Relaxed crystal structures

Zr(CN2)2 (C2/m), relaxed in r2SCAN+rVV10:
{"group": "C2/m", "cell": {"a": 10.211, "b": 3.425, "c": 5.107, "beta": 92.43}, "sites": [["Zr", "2a", 0, 0, 0], ["C", "4i", 0.7076, 0, 0.7651], ["N", "4i", 0.5864, 0, 0.7915], ["N", "4i", 0.8241, 0, 0.75]]}

Zr(CN2)2 (C2/c), relaxed in r2SCAN+rVV10:
{"group": "C2/c", "cell": {"a": 10.208, "b": 7.328, "c": 5.809, "beta": 103.38}, "sites": [["Zr", "4e", 0, 0.1402, 0.25], ["C", "8f", 0.2334, 0.1231, 0.6939], ["N", "8f", 0.1157, 0.0747, 0.6088], ["N", "8f", 0.3474, 0.1697, 0.774]]}

Th(CN2)2 (I4/mcm), relaxed in r2SCAN+rVV10:
{"group": "I4/mcm", "cell": {"a": 5.933, "c": 10.241}, "sites": [["Th", "4a", 0, 0, 0.25], ["C", "8h", 0.1978, 0.6978, 0], ["N", "16l", 0.2001, 0.7001, 0.1195]]}

Sc2(CN2)3 (C2/m), relaxed in r2SCAN+rVV10:
{"group": "C2/m", "cell": {"a": 5.883, "b": 10.241, "c": 5.231, "beta": 111.55}, "sites": [["Sc", "4g", 0, 0.3352, 0], ["C", "2d", 0.5, 0, 0.5], ["C", "4h", 0, 0.1945, 0.5], ["N", "4i", 0.483, 0, 0.2603], ["N", "8j", 0.8848, 0.1971, 0.2527]]}

Sc2(CN2)3 (C2/m), relaxed in r2SCAN+rVV10:
{"group": "C2/m", "cell": {"a": 10.142, "b": 3.392, "c": 9.69, "beta": 126.17}, "sites": [["Sc", "4i", 0.181, 0, 0.8032], ["C", "2a", 0, 0, 0], ["C", "4i", 0.395, 0, 0.6755], ["N", "4i", 0.1295, 0, 0.0156], ["N", "4i", 0.2694, 0, 0.6608], ["N", "4i", 0.5279, 0, 0.6956]]}

In2(CN2)3 (C2/m), relaxed in r2SCAN+rVV10:
{"group": "C2/m", "cell": {"a": 6.004, "b": 10.445, "c": 5.258, "beta": 113.16}, "sites": [["In", "4g", 0, 0.3358, 0], ["C", "2d", 0.5, 0, 0.5], ["C", "4h", 0, 0.1897, 0.5], ["N", "4i", 0.4868, 0, 0.2622], ["N", "8j", 0.8952, 0.1916, 0.2482]]}

Hf(CN2)2 (C2/c), relaxed in r2SCAN+rVV10:
{"group": "C2/c", "cell": {"a": 9.991, "b": 7.622, "c": 5.776, "beta": 104.09}, "sites": [["Hf", "4e", 0, 0.1293, 0.25], ["C", "8f", 0.2352, 0.1308, 0.6991], ["N", "8f", 0.1169, 0.0745, 0.6123], ["N", "8f", 0.3492, 0.1857, 0.7791]]}

Hf(CN2)2 (P2/c), relaxed in r2SCAN+rVV10:
{"group": "P2/c", "cell": {"a": 5.454, "b": 6.424, "c": 5.842, "beta": 116.08}, "sites": [["Hf", "2e", 0, 0.1728, 0.25], ["C", "2f", 0.5, 0.0855, 0.75], ["C", "2f", 0.5, 0.3816, 0.25], ["N", "4g", 0.2504, 0.0813, 0.6471], ["N", "4g", 0.2745, 0.3808, 0.244]]}

Sc2(CN2)3 (C2/m), relaxed in r2SCAN+rVV10:
{"group": "C2/m", "cell": {"a": 13.892, "b": 3.355, "c": 6.139, "beta": 100.05}, "sites": [["Sc", "4i", 0.6585, 0, 0.8217], ["C", "2a", 0, 0, 0], ["C", "4i", 0.3164, 0, 0.6713], ["N", "4i", 0.9326, 0, 0.1037], ["N", "4i", 0.2657, 0, 0.8228], ["N", "4i", 0.364, 0, 0.528]]}

Hf(CN2)2 (Pnnm), relaxed in r2SCAN+rVV10:
{"group": "Pnnm", "cell": {"a": 9.679, "b": 6.308, "c": 3.365}, "sites": [["Hf", "2a", 0, 0, 0], ["C", "4g", 0.1923, 0.2731, 0.5], ["N", "4g", 0.0748, 0.1896, 0.5], ["N", "4g", 0.3044, 0.3492, 0.5]]}

Hf(CN2)2 (Pn-3m), relaxed in r2SCAN+rVV10:
{"group": "Pn-3m", "origin": 1, "cell": {"a": 7.427}, "sites": [["Hf", "2a", 0, 0, 0], ["C", "4b", 0.25, 0.25, 0.25], ["N", "8e", 0.1559, 0.1559, 0.1559]]}
